Relaxed surfaces of GeZn15 (P-6m2)

Miller indices refer to the conventional cell with roughly a = 5.2 Å, c = 9.8 Å. A slab's termination, or an adsorbate's site, needn't be the most stable one. Unless it was free, the lattice is the bulk crystal's, which may come from another functional.

A (21-30) slab (6 Ge and 90 Zn atoms), relaxed in r2SCAN+rVV10 with the first 40 atoms held:
96
Lattice="9.9751 0 0 0 13.7723 0 0 0 23.6048" pbc="T T F"
Zn 0 3.446 9.801
Zn 4.988 3.44 9.819
Zn 0 10.319 9.812
Zn 4.988 10.338 9.809
Zn 2.58 0.491 10.381
Zn 7.395 0.491 10.381
Zn 2.58 7.381 10.378
Zn 7.395 7.381 10.378
Ge 0 5.902 10.662
Zn 4.988 5.902 10.662
Zn 0 12.795 10.67
Zn 4.988 12.782 10.655
Zn 2.412 2.951 11.23
Zn 7.563 2.951 11.23
Zn 2.58 9.835 11.228
Zn 7.395 9.835 11.228
Zn 0 1.466 11.516
Zn 4.988 1.485 11.512
Zn 0 8.365 11.505
Zn 4.988 8.359 11.523
Zn 2.58 5.409 12.085
Zn 7.395 5.409 12.085
Zn 2.58 12.3 12.082
Zn 7.395 12.3 12.082
Zn 0 3.941 12.374
Zn 4.988 3.929 12.359
Ge 0 10.821 12.366
Zn 4.988 10.821 12.366
Zn 2.58 0.982 12.932
Zn 7.395 0.982 12.932
Zn 2.412 7.87 12.934
Zn 7.563 7.87 12.934
Zn 0 6.384 13.22
Zn 4.988 6.404 13.216
Zn 0 13.284 13.209
Zn 4.988 13.277 13.227
Zn 2.58 3.446 13.786
Zn 7.395 3.446 13.786
Zn 2.58 10.328 13.789
Zn 7.395 10.328 13.789
Zn 2.47 4.437 7.081
Zn 7.505 4.437 7.081
Ge 0 10.056 7.141
Zn 2.633 11.32 7.092
Zn 7.342 11.32 7.092
Zn 0 3.229 7.251
Zn 4.988 3.253 7.287
Zn 4.988 10.098 7.277
Zn 4.988 12.628 7.367
Zn 4.988 5.727 7.47
Zn 0 5.669 7.602
Zn 2.481 6.816 7.891
Zn 7.494 6.816 7.891
Zn 2.622 13.704 7.874
Zn 7.353 13.704 7.874
Zn 0 12.361 8.019
Zn 2.634 2.393 8.502
Zn 7.342 2.393 8.502
Zn 2.634 9.283 8.548
Zn 7.341 9.283 8.548
Ge 0 1.005 8.587
Zn 0 7.98 8.569
Zn 4.988 1.017 8.767
Zn 4.988 7.894 8.76
Zn 2.678 4.848 9.611
Zn 7.297 4.848 9.611
Zn 2.53 11.751 9.617
Zn 7.445 11.751 9.617
Zn 4.988 2.02 13.992
Ge 0 2.091 14.022
Zn 0 8.896 14.042
Zn 4.988 8.895 13.985
Zn 2.583 5.832 14.815
Zn 7.392 5.832 14.815
Zn 2.48 12.751 14.811
Zn 7.495 12.751 14.811
Zn 4.988 4.481 15.132
Zn 4.988 11.391 15.088
Zn 0 11.44 15.164
Zn 0 4.59 15.387
Zn 4.988 0.058 15.729
Zn 4.988 6.938 15.735
Zn 2.635 8.161 15.734
Zn 7.34 8.161 15.734
Zn 0 0.093 15.781
Ge 0 7.041 15.829
Zn 2.543 1.136 16.111
Zn 7.432 1.136 16.111
Zn 2.502 3.618 16.288
Zn 7.473 3.618 16.288
Zn 2.497 10.576 16.301
Zn 7.478 10.576 16.301
Zn 4.988 2.429 16.545
Zn 4.988 9.356 16.531
Zn 0 2.439 16.627
Zn 0 9.459 16.596

A (11-21) slab (5 Ge and 75 Zn atoms), relaxed in r2SCAN+rVV10 with the first 32 atoms held:
80
Lattice="9.0161 0 0 4.508 10.309 0 0 0 27.1482" pbc="T T F"
Zn 7.513 1.677 11.365
Zn 3.002 1.839 11.407
Zn 5.261 6.828 11.361
Zn 9.769 6.826 11.367
Zn 4.508 4.169 12.015
Zn 9.007 4.169 12.015
Zn 6.757 9.326 12.007
Zn 11.265 9.321 12.024
Zn 3.002 6.498 12.623
Zn 0.753 1.512 12.664
Zn 5.261 1.51 12.669
Zn 7.513 6.661 12.665
Zn 2.259 3.838 13.282
Zn 6.767 3.842 13.266
Ge 4.508 8.995 13.274
Zn 9.026 8.995 13.274
Zn 3.005 1.02 13.883
Zn 7.51 1.182 13.926
Zn 5.261 6.169 13.885
Zn 9.769 6.17 13.879
Zn 4.499 3.512 14.534
Zn 9.016 3.512 14.534
Zn 6.757 8.664 14.542
Zn 11.265 8.668 14.525
Zn 7.51 5.841 15.141
Zn 0.753 0.853 15.188
Zn 5.261 0.854 15.182
Zn 3.005 6.003 15.184
Zn 2.259 3.185 15.785
Zn 6.767 3.181 15.801
Zn 4.518 8.338 15.793
Ge 9.016 8.338 15.793
Zn 1.17 1.562 7.637
Zn 8.45 3.374 7.848
Ge 5.25 9.439 7.759
Zn 6.048 2.692 7.901
Zn 7.755 9.086 8.033
Zn 3.627 1.859 8.15
Zn 5.458 0.083 8.158
Zn 1.979 3.809 8.312
Zn 6.693 5.146 8.309
Zn 11.936 8.781 8.403
Zn 5.117 7.061 8.725
Zn 7.829 0.993 8.771
Zn 9.728 7.785 8.899
Zn 4.357 4.475 9.13
Zn 9.1 5.189 9.425
Zn 1.986 0.243 9.783
Zn 7.448 7.093 9.974
Zn 11.959 6.919 10.053
Zn 5.294 2.141 10.245
Zn 9.647 2.412 10.233
Zn 4.361 9.354 10.57
Ge 8.98 9.817 10.652
Zn 6.782 4.349 10.75
Zn 2.281 4.502 10.771
Zn 3.066 0.673 16.426
Zn 5.218 5.491 16.378
Zn 9.852 5.488 16.405
Zn 7.583 0.409 16.472
Zn 4.507 2.797 16.918
Zn 11.211 7.867 16.966
Zn 9.067 2.878 17.098
Zn 5.576 9.823 17.44
Zn 7.481 5.106 17.569
Zn 6.263 7.388 17.94
Zn 3.157 5.749 18.038
Zn 6.764 2.22 18.309
Zn 8.919 7.198 18.316
Zn 7.993 9.424 18.445
Zn 10.576 9.819 18.613
Zn 2.708 3.394 18.837
Ge 3.859 8.296 18.83
Zn 5.207 4.388 18.858
Zn 4.418 1.424 19.015
Zn 9.782 4.983 18.999
Zn 8.426 0.51 19.14
Zn 1.975 1.015 19.26
Zn 9.305 2.705 19.803
Zn 7.441 4.246 19.95

A (21-31) slab (7 Ge and 105 Zn atoms), relaxed in r2SCAN+rVV10 with the first 40 atoms held:
112
Lattice="11.2516 0 0 5.231 12.3866 0 0 0 25.5826" pbc="T T F"
Zn 7.041 5.052 11.048
Zn 12.667 5.056 11.039
Zn 9.653 11.254 11.046
Zn 15.278 11.258 11.037
Zn 5.953 1.256 11.171
Zn 11.734 1.326 11.198
Zn 8.574 7.449 11.172
Zn 14.195 7.445 11.174
Zn 3.218 1.014 11.894
Ge 8.843 1.017 11.886
Zn 5.829 7.216 11.893
Zn 11.455 7.219 11.884
Zn 4.751 3.401 12.009
Zn 10.527 3.48 12.04
Zn 7.518 9.669 12.043
Zn 13.14 9.668 12.039
Zn 2.013 3.166 12.725
Zn 7.639 3.17 12.716
Zn 4.633 9.351 12.727
Zn 10.259 9.354 12.718
Zn 3.544 5.555 12.85
Zn 9.326 5.624 12.877
Zn 6.166 11.747 12.852
Zn 11.787 11.744 12.854
Ge 6.435 5.315 13.565
Zn 12.061 5.312 13.574
Zn 9.047 11.517 13.563
Zn 14.672 11.514 13.573
Zn 5.501 1.58 13.719
Zn 11.131 1.581 13.723
Zn 13.594 7.699 13.688
Zn 8.119 7.778 13.719
Zn 2.619 1.266 14.398
Zn 8.245 1.262 14.407
Zn 5.231 7.468 14.396
Zn 10.857 7.465 14.405
Zn 4.148 3.656 14.533
Zn 9.778 3.659 14.531
Zn 12.388 9.853 14.53
Zn 6.918 9.923 14.557
Zn 11.354 3.001 7.099
Zn 9.092 9.633 7.104
Zn 8.808 3.267 7.266
Zn 6.337 3.434 7.356
Zn 6.632 9.322 7.447
Zn 2.75 2.721 7.56
Zn 10.408 5.262 7.791
Zn 11.361 9.121 7.781
Zn 7.774 11.623 7.773
Zn 4.237 4.737 7.866
Zn 5.697 6.944 7.894
Zn 4.168 9.146 7.909
Zn 5.14 11.454 7.984
Zn 12.918 4.907 8.159
Zn 10.541 11.546 8.184
Zn 9.781 1.26 8.406
Zn 13.898 11.4 8.422
Ge 7.772 5.426 8.461
Zn 9.343 7.474 8.48
Zn 1.103 1.166 8.599
Zn 7.092 1.224 8.638
Zn 3.201 6.914 8.645
Zn 11.91 6.964 9.231
Zn 3.774 0.876 9.279
Zn 13.347 9.142 9.381
Zn 5.227 3.034 9.542
Zn 8.203 9.457 9.611
Zn 11.198 3.289 9.652
Zn 8.442 3.067 10.052
Zn 2.628 3.026 10.191
Ge 5.613 9.321 10.171
Zn 10.75 9.084 10.26
Zn 12.231 11.412 10.285
Zn 9.934 5.435 10.402
Zn 4.534 5.47 10.38
Zn 6.993 11.669 10.361
Zn 12.516 3.336 15.204
Zn 7.011 3.425 15.236
Ge 14.941 9.457 15.166
Zn 9.9 9.775 15.313
Zn 5.561 11.981 15.307
Zn 2.827 5.779 15.4
Zn 8.859 5.895 15.404
Zn 11.392 12.075 15.38
Zn 8.219 11.683 15.926
Zn 11.56 5.72 15.983
Zn 5.27 5.444 16.077
Zn 4.51 1.474 16.322
Zn 6.93 7.525 16.254
Zn 10.602 1.866 16.409
Zn 14.016 12.25 16.718
Zn 1.819 1.337 17.145
Zn 3.336 3.548 17.13
Zn 10.642 8.168 17.146
Ge 8.135 2.343 17.265
Zn 9.695 4.294 17.302
Zn 12.234 10.367 17.266
Zn 8.385 9.267 17.415
Zn 5.835 3.403 17.617
Zn 14.727 9.938 17.659
Zn 6.436 0.594 17.832
Zn 12.152 3.719 17.802
Zn 5.918 9.464 17.807
Zn 5.109 11.987 17.805
Zn 8.675 6.602 17.95
Zn 13.013 8.036 17.945
Zn 9.939 11.239 17.9
Zn 2.448 5.693 18.032
Zn 4.292 7.463 17.99
Ge 6.249 5.889 18.375
Zn 7.452 11.471 18.368
Zn 11.172 6.073 18.478

A (10-12) slab (4 Ge and 60 Zn atoms), relaxed in r2SCAN+rVV10 with the first 24 atoms held:
64
Lattice="5.2054 0 0 0 13.4459 0 0 0 27.2017" pbc="T T F"
Zn 2.603 1.453 11.874
Zn 2.603 8.182 11.875
Zn 0 1.58 11.984
Zn 0 8.304 11.99
Zn 0 4.384 12.48
Ge 2.603 4.377 12.487
Zn 0 11.1 12.487
Zn 2.603 11.094 12.494
Zn 1.304 13.391 13.543
Zn 3.901 13.391 13.543
Zn 1.299 6.796 13.659
Zn 3.907 6.796 13.659
Zn 1.31 2.863 14.163
Zn 3.895 2.863 14.163
Zn 1.31 9.592 14.156
Zn 3.896 9.592 14.156
Zn 0 5.159 15.22
Zn 0 11.877 15.219
Zn 2.603 5.282 15.335
Zn 2.603 12.003 15.329
Ge 0 1.354 15.832
Zn 2.603 1.361 15.824
Zn 0 8.071 15.839
Zn 2.603 8.077 15.832
Zn 1.288 1.896 7.274
Zn 3.917 1.896 7.274
Zn 1.292 12.722 7.703
Zn 3.914 12.722 7.703
Zn 1.306 8.456 7.798
Zn 3.899 8.456 7.798
Zn 0 3.956 7.996
Zn 2.603 3.915 8.119
Zn 0 10.593 8.145
Zn 2.603 10.602 8.162
Ge 0 6.346 8.542
Zn 2.603 6.429 8.671
Zn 2.603 0.844 9.325
Zn 0 0.842 9.393
Zn 1.293 3.061 10.238
Zn 3.913 3.061 10.238
Zn 1.303 9.854 10.376
Zn 3.903 9.854 10.376
Zn 1.303 12.559 10.769
Zn 3.903 12.559 10.769
Zn 1.279 6.121 10.881
Zn 3.927 6.121 10.881
Zn 1.322 10.265 16.796
Zn 3.883 10.265 16.796
Zn 1.301 3.712 16.979
Zn 3.904 3.712 16.979
Zn 1.297 6.463 17.341
Zn 3.908 6.463 17.341
Zn 1.327 0.275 18.105
Zn 3.878 0.275 18.105
Zn 0 11.608 18.519
Zn 0 8.707 18.556
Zn 2.603 2.361 18.81
Zn 2.603 8.877 18.803
Zn 0 2.352 18.87
Ge 2.603 11.5 19.007
Zn 0 4.94 19.197
Zn 2.603 4.943 19.165
Zn 1.304 7.011 20.016
Zn 3.902 7.011 20.016

A (11-22) slab (5 Ge and 75 Zn atoms), relaxed in r2SCAN+rVV10 with the first 32 atoms held:
80
Lattice="9.0161 0 0 0 11.2516 0 0 0 24.4057" pbc="T T F"
Zn 3.002 2.944 10.434
Zn 3.005 8.574 10.436
Zn 2.259 0.203 10.481
Zn 6.767 0.211 10.466
Zn 7.513 3.092 10.511
Zn 2.249 5.829 10.481
Zn 6.757 5.837 10.466
Zn 7.51 8.722 10.513
Zn 0.753 2.343 11.585
Zn 5.261 2.34 11.59
Zn 0.01 5.231 11.627
Ge 4.508 5.231 11.627
Zn 0 10.857 11.627
Zn 4.499 10.857 11.627
Zn 0.753 8.119 11.67
Zn 5.261 8.122 11.665
Zn 7.51 1.74 12.741
Zn 7.513 7.37 12.743
Zn 3.005 1.888 12.819
Zn 2.249 4.633 12.773
Zn 6.757 4.625 12.789
Zn 3.002 7.518 12.821
Zn 2.259 10.259 12.774
Zn 6.767 10.251 12.788
Zn 0.753 1.136 13.897
Zn 5.261 1.139 13.892
Ge 0 4.027 13.935
Zn 4.518 4.027 13.935
Zn 4.508 9.653 13.935
Zn 9.007 9.653 13.935
Zn 0.753 6.918 13.972
Zn 5.261 6.915 13.977
Zn 7.476 3.448 6.949
Zn 2.913 6.045 6.932
Ge 5.115 7.276 6.884
Zn 0.658 4.805 6.995
Zn 7.35 6.071 6.958
Zn 0.705 7.374 7.008
Zn 5.186 4.701 7.1
Zn 0.715 2.195 7.179
Zn 5.235 2.178 7.219
Zn 7.497 0.911 7.306
Zn 2.949 0.934 7.37
Zn 0.826 10.834 7.556
Zn 5.349 10.86 7.589
Zn 2.949 3.499 7.685
Zn 7.586 9.818 8.244
Zn 3.072 9.848 8.293
Zn 5.332 8.739 9.05
Zn 0.783 8.798 9.138
Ge 8.911 6.246 9.237
Zn 4.424 6.316 9.213
Zn 0.824 3.725 9.371
Zn 5.314 3.723 9.426
Zn 4.471 1.034 9.514
Zn 8.955 1.088 9.502
Zn 6.688 3.21 14.943
Zn 2.239 8.901 14.95
Zn 6.768 8.856 14.911
Zn 3.019 0.464 14.955
Zn 7.542 0.516 15.003
Zn 2.243 3.277 14.989
Zn 3.045 6.062 14.95
Zn 7.552 6.082 14.996
Zn 5.255 0.266 16.472
Zn 0.738 0.457 16.647
Zn 5.227 6.17 16.678
Zn 0.729 6.149 17.026
Zn 5.148 8.847 16.95
Zn 0.67 8.879 17.014
Zn 7.523 10.228 17.044
Zn 3.005 1.942 17.107
Zn 7.599 2.003 17.139
Ge 5.3 3.406 17.112
Zn 2.964 4.707 17.113
Zn 2.988 10.253 17.084
Zn 0.758 3.365 17.22
Zn 7.557 4.716 17.204
Zn 2.931 7.526 17.167
Zn 7.459 7.542 17.163
